Relaxed structures: Pna21 ZnCl2(010) on Fd-3m Ge(100)

2 cells of ZnCl2(010) on 5 of Ge(100), with [10-1] along [01-3]; the film is strained by +4.5% and −0.7% in the plane and −0.8% along its normal. The learned potential PET-MAD placed the film on the substrate, for up to three pairs of terminations. DFT then relaxed up to 6 Å on each side of the interface, with the rest of the substrate held and the rest of the film rigid, and the same atoms of each slab alone.

The interface (40 Cl, 80 Ge, 10 H and 20 Zn atoms), relaxed in r2SCAN+rVV10:
150
Lattice="4.0008 8.0016 0 -8.0016 4.0008 0 0 0 56" pbc="T T F"
H -2.807 2.016 7.173
H -1.188 2.007 7.178
H -6.807 6.016 7.173
H -5.189 6.008 7.178
H -2.807 6.016 7.173
H -1.188 6.008 7.178
H 1.194 6.016 7.173
H 2.812 6.008 7.178
H -2.807 10.017 7.173
H -1.188 10.009 7.178
Ge -3.996 2.009 8.117
Ge 0.005 2.009 8.117
Ge -3.996 6.01 8.117
Ge 0.005 6.01 8.117
Ge -3.996 10.011 8.117
Ge 0.003 0.008 9.495
Ge -3.997 4.009 9.495
Ge 0.003 4.009 9.495
Ge -3.997 8.01 9.495
Ge 0.003 8.01 9.495
Ge -5.998 4.005 10.904
Ge -1.997 4.005 10.904
Ge 2.004 4.005 10.904
Ge -1.997 8.006 10.904
Ge 2.004 8.006 10.904
Ge -1.999 2.005 12.325
Ge -6 6.005 12.325
Ge -1.999 6.005 12.325
Ge 2.001 6.005 12.325
Ge -2 10.006 12.325
Ge -4.001 2 13.742
Ge 0 2 13.742
Ge -4.001 6.001 13.742
Ge 0 6.001 13.742
Ge -4.001 10.002 13.742
Ge 0 0 15.156
Ge -4.001 4.001 15.156
Ge 0 4.001 15.156
Ge -4.001 8.002 15.156
Ge 0 8.002 15.156
Ge -6.001 4.001 16.571
Ge -2 4.001 16.571
Ge 2 4.001 16.571
Ge -2 8.002 16.571
Ge 2 8.002 16.571
Ge -2 2 17.985
Ge -6.001 6.001 17.985
Ge -2 6.001 17.985
Ge 2 6.001 17.985
Ge -2 10.002 17.985
Ge -4.001 2 19.4
Ge 0 2 19.4
Ge -4.001 6.001 19.4
Ge 0 6.001 19.4
Ge -4.001 10.002 19.4
Ge 0 0 20.814
Ge -4.001 4.001 20.814
Ge 0 4.001 20.814
Ge -4.001 8.002 20.814
Ge 0 8.002 20.814
Ge -6.001 4.001 22.229
Ge -2 4.001 22.229
Ge 2 4.001 22.229
Ge -2 8.002 22.229
Ge 2 8.002 22.229
Ge -2 2 23.643
Ge -6.001 6.001 23.643
Ge -2 6.001 23.643
Ge 2 6.001 23.643
Ge -2 10.002 23.643
Ge 0.002 9.91 25.011
Ge 0.006 2.01 25.095
Ge 0.004 5.924 25.074
Ge -4 6.07 25.051
Ge -4.017 10.073 25.063
Ge -4.004 3.96 26.27
Ge -0.025 7.914 26.464
Ge -4.02 8.114 26.487
Ge -0.013 0.046 26.563
Ge 0.013 3.96 26.593
Ge -5.88 3.918 27.795
Ge -2.128 4.007 27.827
Ge -2.007 8.051 27.893
Ge -5.969 8.049 28.043
Ge 1.926 8.003 27.971
Ge -5.172 5.916 29.033
Ge -2.913 2.047 29.137
Ge -2.663 5.996 29.09
Ge -1.538 10.03 29.345
Ge 2.363 6.087 29.455
Zn -3.525 10.167 30.774
Cl -5.834 5.45 31.081
Cl 0.637 6.348 31.052
Cl -1.524 2.004 31.176
Zn -1.833 5.983 31.268
Cl -3.345 7.908 31.893
Cl -3.92 11.095 32.898
Zn -0.903 3.094 33.145
Cl 1.28 3.784 33.338
Cl -2.091 5.021 33.291
Cl -0.595 9.775 33.363
Zn -2.801 9.292 33.663
Cl -1.301 1.871 35.024
Cl -5.485 4.871 35.208
Cl 0.499 6.869 35.227
Zn -5.542 7.139 35.154
Zn 0.559 9.134 35.204
Cl -3.424 8.022 35.399
Cl 1.46 3.877 37.061
Zn -4.465 4.143 37.114
Cl -2.32 4.931 37.076
Zn 1.536 6.144 37.114
Cl -0.541 9.878 37.061
Cl -4.321 10.932 37.076
Zn -7.802 4.142 38.926
Zn -1.8 6.142 38.926
Cl -1.21 1.924 38.97
Cl -5.609 4.797 38.964
Cl 0.392 6.797 38.964
Cl -3.211 7.925 38.97
Zn -0.796 3.144 40.846
Cl 1.395 3.797 40.812
Cl -2.212 4.923 40.806
Zn -2.796 9.145 40.846
Cl -0.606 9.798 40.812
Cl -4.212 10.925 40.806
Cl -1.318 1.934 42.698
Cl -5.543 4.878 42.715
Cl 0.459 6.878 42.715
Zn -5.461 7.145 42.663
Cl -3.318 7.935 42.698
Zn 0.54 9.146 42.663
Cl 1.478 3.874 44.548
Cl -0.522 9.875 44.548
Zn -4.492 4.146 44.599
Cl -2.363 4.966 44.603
Zn 1.509 6.147 44.599
Cl -4.363 10.967 44.603
Zn -7.854 4.204 46.45
Zn -1.853 6.205 46.45
Cl -5.626 4.736 46.469
Cl 0.375 6.736 46.469
Cl -1.269 1.948 46.558
Cl -3.269 7.95 46.558
Zn -0.418 3.495 47.982
Zn -2.418 9.496 47.982
Cl -2.121 4.91 48.314
Cl -4.122 10.911 48.314
Cl 1.532 3.466 48.765
Cl -0.469 9.467 48.765

The strained slab of Pna21 ZnCl2(010) alone (40 Cl and 20 Zn atoms), relaxed in r2SCAN+rVV10:
60
Lattice="4.0008 8.0016 0 -8.0016 4.0008 0 0 0 32" pbc="T T F"
Cl -5.513 4.428 7.1
Cl 0.491 6.429 7.104
Cl -1.148 1.892 7.599
Cl -3.149 7.895 7.6
Zn -7.449 4.473 7.915
Zn -1.446 6.476 7.917
Cl 1.362 3.723 9.436
Cl -2.281 4.939 9.365
Cl -0.639 9.725 9.436
Cl -4.281 10.941 9.366
Zn -0.868 3.192 9.458
Zn -2.868 9.194 9.458
Cl -1.379 1.954 11.308
Zn -5.507 7.133 11.309
Cl -3.379 7.955 11.308
Zn 0.494 9.134 11.309
Cl -5.546 4.859 11.368
Cl 0.455 6.859 11.369
Cl 1.441 3.864 13.197
Zn -4.484 4.13 13.249
Cl -2.339 4.918 13.212
Zn 1.518 6.131 13.249
Cl -0.559 9.865 13.197
Cl -4.339 10.92 13.212
Cl -1.229 1.911 15.105
Zn -7.82 4.129 15.062
Cl -5.628 4.784 15.1
Zn -1.819 6.129 15.062
Cl 0.373 6.785 15.1
Cl -3.229 7.912 15.105
Cl 1.377 3.784 16.948
Cl -2.23 4.91 16.941
Cl -0.624 9.785 16.948
Cl -4.231 10.912 16.941
Zn -0.814 3.131 16.982
Zn -2.815 9.132 16.982
Cl -1.337 1.921 18.834
Zn -5.48 7.132 18.799
Cl -3.337 7.922 18.834
Zn 0.521 9.133 18.799
Cl -5.561 4.865 18.85
Cl 0.44 6.865 18.85
Cl 1.46 3.861 20.684
Zn -4.511 4.134 20.734
Cl -2.382 4.953 20.739
Zn 1.49 6.134 20.734
Cl -0.54 9.862 20.684
Cl -4.382 10.954 20.739
Zn -7.872 4.191 22.585
Cl -5.645 4.723 22.605
Zn -1.871 6.192 22.585
Cl 0.357 6.723 22.605
Cl -1.287 1.936 22.694
Cl -3.288 7.937 22.694
Zn -0.436 3.482 24.117
Zn -2.437 9.483 24.117
Cl -2.14 4.897 24.449
Cl -4.14 10.898 24.449
Cl 1.513 3.453 24.9
Cl -0.487 9.454 24.9

The interface (40 Cl, 80 Ge, 10 H and 20 Zn atoms), relaxed in r2SCAN+rVV10:
150
Lattice="4.0008 8.0016 0 -8.0016 4.0008 0 0 0 56" pbc="T T F"
H -2.807 2.016 7.182
H -1.188 2.007 7.188
H -6.807 6.016 7.182
H -5.189 6.008 7.188
H -2.807 6.016 7.182
H -1.188 6.008 7.188
H 1.194 6.016 7.182
H 2.812 6.008 7.188
H -2.807 10.017 7.182
H -1.188 10.009 7.188
Ge -3.996 2.009 8.127
Ge 0.005 2.009 8.127
Ge -3.996 6.01 8.127
Ge 0.005 6.01 8.127
Ge -3.996 10.011 8.127
Ge 0.003 0.008 9.504
Ge -3.997 4.009 9.504
Ge 0.003 4.009 9.504
Ge -3.997 8.01 9.504
Ge 0.003 8.01 9.504
Ge -5.998 4.005 10.913
Ge -1.997 4.005 10.913
Ge 2.004 4.005 10.913
Ge -1.997 8.006 10.913
Ge 2.004 8.006 10.913
Ge -1.999 2.005 12.334
Ge -6 6.005 12.334
Ge -1.999 6.005 12.334
Ge 2.001 6.005 12.334
Ge -2 10.006 12.334
Ge -4.001 2 13.751
Ge 0 2 13.751
Ge -4.001 6.001 13.751
Ge 0 6.001 13.751
Ge -4.001 10.002 13.751
Ge 0 0 15.165
Ge -4.001 4.001 15.165
Ge 0 4.001 15.165
Ge -4.001 8.002 15.165
Ge 0 8.002 15.165
Ge -6.001 4.001 16.58
Ge -2 4.001 16.58
Ge 2 4.001 16.58
Ge -2 8.002 16.58
Ge 2 8.002 16.58
Ge -2 2 17.994
Ge -6.001 6.001 17.994
Ge -2 6.001 17.994
Ge 2 6.001 17.994
Ge -2 10.002 17.994
Ge -4.001 2 19.409
Ge 0 2 19.409
Ge -4.001 6.001 19.409
Ge 0 6.001 19.409
Ge -4.001 10.002 19.409
Ge 0 0 20.823
Ge -4.001 4.001 20.823
Ge 0 4.001 20.823
Ge -4.001 8.002 20.823
Ge 0 8.002 20.823
Ge -6.001 4.001 22.238
Ge -2 4.001 22.238
Ge 2 4.001 22.238
Ge -2 8.002 22.238
Ge 2 8.002 22.238
Ge -2 2 23.652
Ge -6.001 6.001 23.652
Ge -2 6.001 23.652
Ge 2 6.001 23.652
Ge -2 10.002 23.652
Ge -4.005 5.922 25.046
Ge -4.005 10.094 25.026
Ge -0.004 2.07 25.084
Ge -0.001 5.991 25.109
Ge 0.012 9.925 25.072
Ge -4.013 8.024 26.257
Ge 0.019 0.091 26.491
Ge -4.005 3.887 26.482
Ge -0.011 4.033 26.599
Ge 0.018 7.957 26.584
Ge -5.869 7.976 27.827
Ge -2.139 8.057 27.775
Ge -5.998 3.95 27.919
Ge -2.056 3.958 28.017
Ge 2.077 8.038 28.018
Ge -2.845 6.067 29.03
Ge -5.354 6 29.145
Ge 2.897 5.959 29.12
Ge -2.483 9.93 29.319
Ge -2.418 1.98 29.487
Zn -0.545 9.76 30.821
Cl 1.501 5.645 31.071
Cl -2.109 6.416 31.075
Cl -0.742 2.01 31.198
Zn -6.327 6.1 31.276
Cl -5.415 3.771 31.987
Cl 0.08 8.737 32.852
Zn 1.379 6.912 33.05
Cl -5.694 6.861 33.344
Cl -4.384 10.951 33.473
Cl -2.428 4.56 33.782
Zn -4.635 4.894 33.817
Cl 0.637 5.865 34.983
Cl -0.533 2.029 35.371
Zn -7.74 3.902 35.432
Zn -1.589 5.879 35.44
Cl -2.502 7.972 35.381
Cl -5.479 3.85 35.627
Zn -1.681 2.555 37.249
Zn -3.682 8.556 37.249
Cl -2.335 4.743 37.284
Cl -5.447 7.131 37.301
Cl 0.554 9.131 37.301
Cl -4.336 10.744 37.284
Cl -0.447 2.13 39.12
Cl -5.337 3.739 39.135
Cl 0.664 5.739 39.135
Cl -2.447 8.131 39.12
Zn 1.321 3.551 39.172
Zn -0.68 9.552 39.172
Cl -2.408 4.823 41.028
Zn -4.681 4.882 40.985
Zn 1.321 6.882 40.985
Cl -5.471 7.029 41.023
Cl 0.53 9.029 41.023
Cl -4.408 10.824 41.028
Cl -0.472 2.03 42.871
Cl -5.409 3.821 42.864
Zn -7.682 3.886 42.905
Cl 0.592 5.822 42.864
Zn -1.681 5.887 42.905
Cl -2.473 8.031 42.871
Zn -1.65 2.553 44.741
Zn -3.65 8.555 44.741
Cl -2.333 4.736 44.759
Cl -5.43 7.143 44.807
Cl 0.572 9.144 44.807
Cl -4.333 10.737 44.759
Cl -0.418 2.115 46.6
Cl -2.419 8.116 46.6
Zn 1.363 3.532 46.712
Cl -5.369 3.687 46.708
Cl 0.633 5.688 46.708
Zn -0.638 9.534 46.712
Zn -4.167 5.096 47.998
Zn 1.834 7.097 47.998
Cl -5.407 6.903 48.516
Cl 0.595 8.904 48.516
Cl -2.263 4.656 48.776
Cl -4.264 10.657 48.776

The strained slab of Pna21 ZnCl2(010) alone (40 Cl and 20 Zn atoms), relaxed in r2SCAN+rVV10:
60
Lattice="4.0008 8.0016 0 -8.0016 4.0008 0 0 0 30.72" pbc="T T F"
Cl -0.468 1.895 6.704
Cl -2.468 7.896 6.704
Cl -5.335 3.58 6.952
Cl 0.667 5.58 6.952
Zn 0.784 3.403 7.472
Zn -1.217 9.404 7.472
Zn -4.712 4.822 8.745
Zn 1.29 6.823 8.745
Cl -5.412 6.989 8.748
Cl 0.589 8.989 8.748
Cl -2.438 4.744 8.849
Cl -4.438 10.745 8.849
Cl -5.447 3.779 10.642
Cl 0.554 5.779 10.642
Cl -0.474 2.006 10.674
Zn -1.718 5.854 10.69
Cl -2.475 8.007 10.674
Zn -3.719 11.855 10.69
Zn -1.691 2.536 12.527
Zn -3.692 8.537 12.527
Cl -2.345 4.724 12.562
Cl -5.457 7.112 12.579
Cl 0.544 9.112 12.579
Cl -4.346 10.725 12.562
Cl -0.457 2.111 14.398
Cl -5.347 3.72 14.413
Cl 0.654 5.721 14.413
Cl -2.457 8.112 14.398
Zn 1.31 3.532 14.45
Zn -0.69 9.534 14.45
Cl -2.418 4.804 16.306
Zn -4.691 4.863 16.263
Zn 1.311 6.863 16.263
Cl -5.481 7.01 16.301
Cl 0.52 9.01 16.301
Cl -4.418 10.805 16.306
Cl -0.482 2.011 18.149
Cl -5.419 3.803 18.142
Cl 0.582 5.803 18.142
Cl -2.482 8.013 18.149
Zn -7.692 3.868 18.183
Zn -1.691 5.868 18.183
Zn -1.66 2.535 20.019
Cl -2.342 4.717 20.037
Zn -3.66 8.536 20.019
Cl -4.343 10.718 20.037
Cl -5.44 7.125 20.085
Cl 0.562 9.125 20.085
Cl -0.428 2.096 21.878
Cl -2.429 8.098 21.878
Zn 1.353 3.514 21.989
Cl -5.379 3.669 21.986
Cl 0.623 5.669 21.986
Zn -0.648 9.515 21.989
Zn -4.177 5.077 23.275
Zn 1.824 7.078 23.275
Cl -5.417 6.885 23.794
Cl 0.585 8.885 23.794
Cl -2.273 4.637 24.054
Cl -4.274 10.639 24.054
